Relaxed crystal structures

Ge5Te6 (C2), relaxed in r2SCAN:
{"group": "C2", "cell": {"a": 7.343, "b": 12.562, "c": 7.774, "beta": 106.16}, "sites": [["Ge", "2a", 0, 0, 0], ["Ge", "2a", 0, 0.3247, 0], ["Ge", "2b", 0, 0.1547, 0.5], ["Ge", "4c", 0.0555, 0.6738, 0.1617], ["Te", "4c", 0.2267, 0.1757, 0.2379], ["Te", "4c", 0.2362, 0.0067, 0.7235], ["Te", "4c", 0.2488, 0.3444, 0.748]]}

SnTe5 (P2/m), relaxed in r2SCAN:
{"group": "P2/m", "cell": {"a": 5.687, "b": 4.278, "c": 8.186, "beta": 94.64}, "sites": [["Sn", "1a", 0, 0, 0], ["Te", "1f", 0, 0.5, 0.5], ["Te", "2m", 0.2805, 0, 0.3358], ["Te", "2n", 0.3327, 0.5, 0.8661]]}

SnTe5 (C2), relaxed in r2SCAN:
{"group": "C2", "cell": {"a": 7.468, "b": 4.621, "c": 11.554, "beta": 93.42}, "sites": [["Sn", "2a", 0, 0, 0], ["Te", "2b", 0, 0.8376, 0.5], ["Te", "4c", 0.1547, 0.5483, 0.8499], ["Te", "4c", 0.159, 0.4421, 0.3356]]}

ZrTe4 (I41/a), relaxed in r2SCAN:
{"group": "I4_1/a", "origin": 1, "cell": {"a": 6.953, "c": 13.507}, "sites": [["Zr", "4a", 0, 0, 0], ["Te", "16f", 0.1712, 0.0999, 0.1987]]}
